Relaxed structures: C2/m CoGe(100) on P42/mnm GeO2(110)

3 cells of CoGe(100) on 3 of GeO2(110), with [011] along [1-10]; the film is strained by +3.9% and −4.4% in the plane and +0.8% along its normal. The learned potential PET-MAD placed the film on the substrate, for up to three pairs of terminations. DFT then relaxed up to 6 Å on each side of the interface, with the rest of the substrate held and the rest of the film rigid, and the same atoms of each slab alone.

The interface (36 Co, 72 Ge and 72 O atoms), relaxed in r2SCAN+rVV10:
180
Lattice="0 6.2219 0 -8.6258 0 0 0 0 50.4" pbc="T T F"
O -5.753 0.003 7.456
O -2.878 0.003 7.456
O -0.003 0.003 7.456
O -7.19 4.259 8.546
O -4.315 4.259 8.546
O -1.44 4.259 8.546
Ge -7.191 6.22 8.531
Ge -4.315 6.22 8.531
Ge -1.44 6.22 8.531
O -7.189 1.957 8.555
O -4.314 1.957 8.555
O -1.438 1.957 8.555
Ge -5.752 3.109 8.841
Ge -2.877 3.109 8.841
Ge -0.002 3.109 8.841
O -5.75 6.217 9.897
O -2.875 6.217 9.897
O 0 6.217 9.897
O -5.751 3.111 10.638
O -2.876 3.111 10.638
O -0.001 3.111 10.638
O -7.189 1.223 11.822
O -4.313 1.223 11.822
O -1.438 1.223 11.822
O -7.188 4.997 11.827
O -4.313 4.997 11.827
O -1.438 4.997 11.827
Ge -5.751 6.221 11.769
Ge -2.876 6.221 11.769
Ge 0 6.221 11.769
Ge -7.188 3.11 11.877
Ge -4.313 3.11 11.877
Ge -1.438 3.11 11.877
O -5.751 3.111 13.034
O -2.875 3.111 13.034
O 0 3.111 13.034
O -5.751 0 13.725
O -2.875 0 13.725
O 0 0 13.725
Ge -7.188 0 14.935
Ge -4.313 0 14.935
Ge -1.438 0 14.935
O -7.188 1.901 14.935
O -4.313 1.901 14.935
O -1.438 1.901 14.935
Ge -5.751 3.111 14.935
Ge -2.875 3.111 14.935
Ge 0 3.111 14.935
O -7.188 4.321 14.935
O -4.313 4.321 14.935
O -1.438 4.321 14.935
O -5.751 0 16.145
O -2.875 0 16.145
O 0 0 16.145
O -5.751 3.111 16.836
O -2.875 3.111 16.836
O 0 3.111 16.836
Ge -5.751 0 18.046
Ge -2.875 0 18.046
Ge 0 0 18.046
O -7.188 1.21 18.046
O -4.313 1.21 18.046
O -1.438 1.21 18.046
Ge -7.188 3.111 18.046
Ge -4.313 3.111 18.046
Ge -1.438 3.111 18.046
O -7.188 5.012 18.046
O -4.313 5.012 18.046
O -1.438 5.012 18.046
O -5.751 3.111 19.256
O -2.875 3.111 19.256
O 0 3.111 19.256
O -5.751 0 19.947
O -2.875 0 19.947
O 0 0 19.947
Ge -4.312 0 21.082
O -7.176 1.909 21.191
O -4.31 1.901 21.189
O -1.443 1.909 21.187
Ge -8.624 3.111 21.198
Ge -5.75 3.115 21.167
Ge -2.868 3.114 21.179
O -7.181 4.313 21.177
O -4.308 4.323 21.179
O -1.44 4.313 21.172
Ge -7.246 6.221 21.187
Ge -1.378 6.22 21.187
O -5.744 6.21 22.338
O -2.881 6.213 22.338
O -8.624 6.217 22.362
O -5.734 3.145 23.107
O -2.883 3.129 23.127
O -0.009 3.119 23.13
Ge -5.792 0.032 24.119
Ge -2.844 0 24.117
Ge -7.158 3.136 24.318
O -4.324 1.187 24.351
Ge -4.314 3.133 24.394
Ge -1.458 3.077 24.373
O -4.307 5.081 24.419
O -7.131 1.215 24.49
O -1.47 1.169 24.455
O -1.497 5.01 24.509
O -7.159 5.071 24.51
Ge -0.013 6.203 25.177
O -8.567 3.095 25.544
O -2.914 3.04 25.59
O -5.738 3.197 25.568
Ge -7.883 2.348 27.257
Co -6.168 4.099 27.292
Ge -4.614 0.189 27.366
Co -3.273 2.176 27.363
Co -0.412 0.253 27.489
Ge -1.773 4.537 27.58
Co -6.632 0.427 28.543
Co -3.84 4.56 28.615
Ge -5.187 2.553 28.732
Co -1.039 2.596 28.68
Ge -7.989 4.657 28.715
Ge -2.376 0.621 28.819
Ge -8.146 1.492 30.011
Ge -5.242 5.681 30.085
Ge -2.39 3.623 30.205
Co -5.983 1.553 30.827
Co -7.404 5.687 30.848
Co -1.645 1.542 30.926
Co -4.55 3.615 30.888
Co -0.182 3.598 30.855
Co -3.096 5.71 30.862
Ge -3.821 1.55 31.684
Ge -6.681 3.626 31.694
Ge -0.923 5.683 31.675
Ge -6.692 0.496 32.96
Ge -0.942 2.57 32.96
Ge -3.817 4.644 32.96
Co -2.381 0.498 33.149
Co -5.256 2.572 33.149
Co -8.131 4.646 33.149
Co -0.049 0.744 34.349
Co -2.924 2.818 34.349
Co -5.8 4.892 34.349
Ge -4.363 0.746 34.538
Ge -7.238 2.82 34.538
Ge -1.487 4.894 34.538
Ge -1.507 1.757 35.817
Ge -4.382 3.831 35.817
Ge -7.257 5.905 35.817
Co -7.967 1.767 36.619
Co -3.656 1.768 36.621
Co -6.531 3.841 36.621
Co -2.217 3.841 36.619
Co -5.092 5.915 36.619
Co -0.78 5.915 36.621
Ge -5.804 1.778 37.424
Ge -0.054 3.852 37.424
Ge -2.929 5.926 37.424
Ge -0.075 0.713 38.697
Ge -2.95 2.787 38.697
Ge -5.825 4.861 38.697
Co -4.391 0.71 38.891
Co -7.267 2.784 38.891
Co -1.516 4.858 38.891
Co -2.064 0.96 40.045
Co -4.939 3.034 40.045
Co -7.814 5.108 40.045
Ge -6.371 0.972 40.251
Ge -0.621 3.046 40.251
Ge -3.496 5.119 40.251
Ge -3.522 1.973 41.597
Ge -6.397 4.047 41.597
Ge -0.647 6.121 41.597
Co -1.335 2.018 42.248
Co -4.21 4.092 42.248
Co -7.086 6.166 42.248
Co -5.674 1.981 42.332
Co -8.55 4.055 42.332
Co -2.799 6.129 42.332
Ge -7.832 1.978 42.968
Ge -2.082 4.052 42.968
Ge -4.957 6.126 42.968

The strained slab of C2/m CoGe(100) alone (36 Co and 36 Ge atoms), relaxed in r2SCAN+rVV10:
72
Lattice="0 6.2219 0 -8.6258 0 0 0 0 28.8" pbc="T T F"
Ge -4.594 0.383 6.568
Ge -7.469 2.457 6.567
Ge -1.719 4.531 6.568
Co -0.318 0.324 6.897
Co -3.193 2.398 6.897
Co -6.068 4.471 6.897
Co -6.635 0.553 7.816
Co -0.884 2.628 7.816
Co -3.76 4.702 7.816
Ge -2.33 0.541 8.022
Ge -5.205 2.615 8.022
Ge -8.081 4.689 8.022
Ge -8.115 1.535 9.293
Ge -2.364 3.609 9.293
Ge -5.239 5.683 9.293
Co -5.954 1.542 10.116
Co -1.638 1.544 10.103
Co -4.513 3.618 10.103
Co -0.203 3.616 10.116
Co -7.388 5.692 10.103
Co -3.078 5.69 10.116
Ge -3.787 1.559 10.924
Ge -6.662 3.633 10.924
Ge -0.911 5.707 10.924
Ge -6.675 0.508 12.199
Ge -0.924 2.582 12.199
Ge -3.8 4.656 12.199
Co -2.363 0.51 12.388
Co -5.239 2.584 12.388
Co -8.114 4.658 12.388
Co -0.032 0.756 13.588
Co -2.907 2.83 13.588
Co -5.782 4.904 13.588
Ge -4.345 0.758 13.777
Ge -7.22 2.832 13.777
Ge -1.47 4.906 13.777
Ge -1.489 1.769 15.056
Ge -4.365 3.843 15.056
Ge -7.24 5.917 15.056
Co -7.95 1.779 15.858
Co -3.638 1.779 15.861
Co -6.513 3.853 15.861
Co -2.199 3.853 15.858
Co -5.074 5.927 15.858
Co -0.763 5.927 15.861
Ge -5.787 1.789 16.663
Ge -0.036 3.863 16.663
Ge -2.911 5.937 16.663
Ge -0.057 0.725 17.936
Ge -2.933 2.799 17.936
Ge -5.808 4.872 17.936
Co -4.374 0.722 18.131
Co -7.249 2.796 18.131
Co -1.498 4.87 18.131
Co -2.046 0.972 19.284
Co -4.921 3.046 19.284
Co -7.797 5.12 19.284
Ge -6.354 0.983 19.49
Ge -0.603 3.057 19.49
Ge -3.479 5.131 19.49
Ge -3.505 1.985 20.836
Ge -6.38 4.059 20.836
Ge -0.629 6.133 20.836
Co -1.318 2.03 21.488
Co -4.193 4.104 21.488
Co -7.068 6.178 21.488
Co -5.657 1.993 21.571
Co -8.532 4.067 21.571
Co -2.782 6.141 21.571
Ge -7.815 1.99 22.208
Ge -2.064 4.064 22.208
Ge -4.94 6.138 22.208

The interface (36 Co, 72 Ge and 72 O atoms), relaxed in r2SCAN+rVV10:
180
Lattice="0 6.2219 0 -8.6258 0 0 0 0 50.4" pbc="T T F"
O -5.753 0.003 7.421
O -2.878 0.003 7.421
O -0.003 0.003 7.421
O -7.189 1.957 8.519
O -4.314 1.957 8.519
O -1.438 1.957 8.519
O -7.19 4.259 8.51
O -4.315 4.259 8.51
O -1.44 4.259 8.51
Ge -7.191 6.22 8.496
Ge -4.315 6.22 8.496
Ge -1.44 6.22 8.496
Ge -5.752 3.109 8.806
Ge -2.877 3.109 8.806
Ge -0.002 3.109 8.806
O -5.75 6.217 9.861
O -2.875 6.217 9.861
O 0 6.217 9.861
O -5.751 3.111 10.603
O -2.876 3.111 10.603
O -0.001 3.111 10.603
Ge -5.751 6.221 11.733
Ge -2.876 6.221 11.733
Ge 0 6.221 11.733
O -7.189 1.223 11.787
O -4.313 1.223 11.787
O -1.438 1.223 11.787
Ge -7.188 3.11 11.842
Ge -4.313 3.11 11.842
Ge -1.438 3.11 11.842
O -7.188 4.997 11.791
O -4.313 4.997 11.791
O -1.438 4.997 11.791
O -5.751 3.111 12.999
O -2.875 3.111 12.999
O 0 3.111 12.999
O -5.751 0 13.69
O -2.875 0 13.69
O 0 0 13.69
Ge -7.188 0 14.9
Ge -4.313 0 14.9
Ge -1.438 0 14.9
O -7.188 1.901 14.9
O -4.313 1.901 14.9
O -1.438 1.901 14.9
Ge -5.751 3.111 14.9
Ge -2.875 3.111 14.9
Ge 0 3.111 14.9
O -7.188 4.321 14.9
O -4.313 4.321 14.9
O -1.438 4.321 14.9
O -5.751 0 16.11
O -2.875 0 16.11
O 0 0 16.11
O -5.751 3.111 16.8
O -2.875 3.111 16.8
O 0 3.111 16.8
Ge -5.751 0 18.011
Ge -2.875 0 18.011
Ge 0 0 18.011
O -7.188 1.21 18.011
O -4.313 1.21 18.011
O -1.438 1.21 18.011
Ge -7.188 3.111 18.011
Ge -4.313 3.111 18.011
Ge -1.438 3.111 18.011
O -7.188 5.012 18.011
O -4.313 5.012 18.011
O -1.438 5.012 18.011
O -5.751 3.111 19.221
O -2.875 3.111 19.221
O 0 3.111 19.221
O -5.751 0 19.911
O -2.875 0 19.911
O 0 0 19.911
Ge -7.187 0.002 21.041
Ge -4.267 0.002 21.147
Ge -1.486 0 21.149
O -7.188 1.901 21.127
O -4.324 1.905 21.132
O -1.44 1.903 21.135
Ge -5.752 3.113 21.136
Ge -0.004 3.109 21.129
O -7.192 4.324 21.129
O -4.323 4.321 21.135
O -1.437 4.318 21.139
Ge -2.881 3.111 21.155
O -8.602 0.009 22.291
O -5.77 0.002 22.296
O -2.88 0.006 22.363
O -8.611 3.101 23.039
O -5.757 3.11 23.06
O -2.885 3.103 23.075
Ge -0.011 0.006 24.078
Ge -5.744 6.216 24.084
O -4.373 1.196 24.348
Ge -7.182 3.113 24.27
Ge -1.449 3.113 24.29
O -1.364 5.026 24.319
O -7.193 1.167 24.362
O -1.37 1.203 24.373
Ge -4.303 3.11 24.356
O -7.188 5.049 24.37
O -4.407 5.009 24.367
Ge -2.872 6.216 24.738
O -5.786 3.048 25.514
O -8.616 3.127 25.451
O -2.839 3.158 25.528
Ge -5.878 2.059 27.227
Ge -0.204 3.759 27.244
Ge -2.976 6 27.205
Co -2.479 3.728 27.514
Co -3.826 1.76 28.131
Co -5.238 6.124 28.096
Co -7.915 1.817 28.203
Co -0.835 5.771 28.152
Co -6.816 3.955 28.264
Ge -1.567 1.757 28.535
Ge -4.513 3.965 28.622
Ge -7.334 6.024 29.025
Ge -1.644 4.887 30.081
Ge -4.44 0.793 30.164
Ge -7.371 2.913 30.237
Co -3.003 2.886 30.157
Co -0.261 0.897 30.335
Co -5.797 4.935 30.349
Co -6.48 1.032 31.503
Co -3.544 5.23 31.535
Co -0.707 3.186 31.553
Ge -2.145 1.112 31.701
Ge -4.95 3.14 31.684
Ge -7.93 5.273 31.709
Ge -5.023 0.036 32.998
Ge -7.898 2.11 32.998
Ge -2.148 4.184 32.998
Co -7.172 0.046 33.802
Co -2.857 0.046 33.8
Co -5.733 2.12 33.8
Co -1.421 2.12 33.802
Co -8.608 4.194 33.8
Co -4.296 4.194 33.802
Ge -0.695 0.057 34.605
Ge -3.57 2.131 34.605
Ge -6.445 4.204 34.605
Ge -6.464 1.066 35.884
Ge -0.713 3.14 35.884
Ge -3.588 5.214 35.884
Co -2.152 1.068 36.072
Co -5.027 3.142 36.072
Co -7.903 5.216 36.072
Co -8.446 1.314 37.272
Co -2.696 3.388 37.272
Co -5.571 5.462 37.272
Ge -4.134 1.316 37.461
Ge -7.009 3.39 37.461
Ge -1.259 5.464 37.461
Ge -7.026 0.259 38.744
Ge -1.276 2.333 38.744
Ge -4.151 4.407 38.744
Co -4.857 0.278 39.529
Co -0.548 0.277 39.544
Co -7.732 2.352 39.529
Co -3.423 2.351 39.544
Co -6.298 4.425 39.544
Co -1.982 4.426 39.529
Ge -2.696 0.29 40.34
Ge -5.571 2.364 40.34
Ge -8.447 4.438 40.34
Ge -8.479 1.285 41.613
Ge -2.729 3.359 41.613
Ge -5.604 5.433 41.613
Co -4.164 1.287 41.834
Co -7.039 3.361 41.834
Co -1.288 5.435 41.834
Co -1.829 1.558 42.821
Co -4.705 3.632 42.821
Co -7.58 5.706 42.821
Ge -6.194 1.474 43.071
Ge -0.444 3.548 43.071
Ge -3.319 5.622 43.071

The strained slab of C2/m CoGe(100) alone (36 Co and 36 Ge atoms), relaxed in r2SCAN+rVV10:
72
Lattice="0 6.2219 0 -8.6258 0 0 0 0 28.8" pbc="T T F"
Ge -5.965 1.808 6.488
Ge -0.216 3.879 6.49
Ge -3.09 5.956 6.49
Co -8.115 1.814 7.178
Co -2.367 3.889 7.176
Co -5.241 5.964 7.179
Co -3.861 1.735 7.268
Co -6.737 3.809 7.269
Co -0.985 5.882 7.268
Ge -1.661 1.795 7.864
Ge -4.537 3.869 7.867
Ge -7.412 5.942 7.869
Ge -4.551 0.731 9.288
Ge -7.427 2.804 9.288
Ge -1.677 4.878 9.287
Co -0.226 0.76 9.403
Co -3.1 2.833 9.402
Co -5.975 4.907 9.403
Co -6.514 1.024 10.686
Co -0.763 3.099 10.687
Co -3.639 5.171 10.687
Ge -2.189 1.048 10.829
Ge -5.065 3.122 10.829
Ge -7.941 5.196 10.829
Ge -7.96 2.054 12.141
Ge -2.21 4.128 12.141
Ge -5.085 6.202 12.141
Co -5.795 2.064 12.943
Co -1.484 2.065 12.945
Co -4.359 4.139 12.945
Co -0.045 4.138 12.943
Co -7.234 6.213 12.945
Co -2.92 6.212 12.943
Ge -0.757 0.001 13.748
Ge -3.632 2.075 13.748
Ge -6.507 4.149 13.748
Ge -6.526 1.01 15.026
Ge -0.775 3.085 15.026
Ge -3.651 5.159 15.026
Co -2.215 1.013 15.215
Co -5.09 3.087 15.215
Co -7.965 5.161 15.215
Co -8.508 1.259 16.415
Co -2.758 3.333 16.415
Co -5.633 5.407 16.415
Ge -4.196 1.26 16.604
Ge -7.072 3.334 16.604
Ge -1.321 5.408 16.604
Ge -7.089 0.203 17.887
Ge -1.338 2.277 17.887
Ge -4.213 4.351 17.887
Co -4.92 0.222 18.672
Co -0.61 0.222 18.687
Co -7.795 2.296 18.672
Co -3.485 2.296 18.687
Co -6.361 4.369 18.687
Co -2.044 4.37 18.672
Ge -2.758 0.235 19.483
Ge -5.634 2.309 19.483
Ge -8.509 4.383 19.483
Ge -8.542 1.23 20.756
Ge -2.791 3.304 20.756
Ge -5.667 5.378 20.756
Co -4.226 1.232 20.977
Co -7.101 3.306 20.977
Co -1.351 5.38 20.977
Co -1.892 1.502 21.964
Co -4.767 3.576 21.964
Co -7.643 5.65 21.964
Ge -6.257 1.418 22.214
Ge -0.506 3.492 22.214
Ge -3.381 5.566 22.214
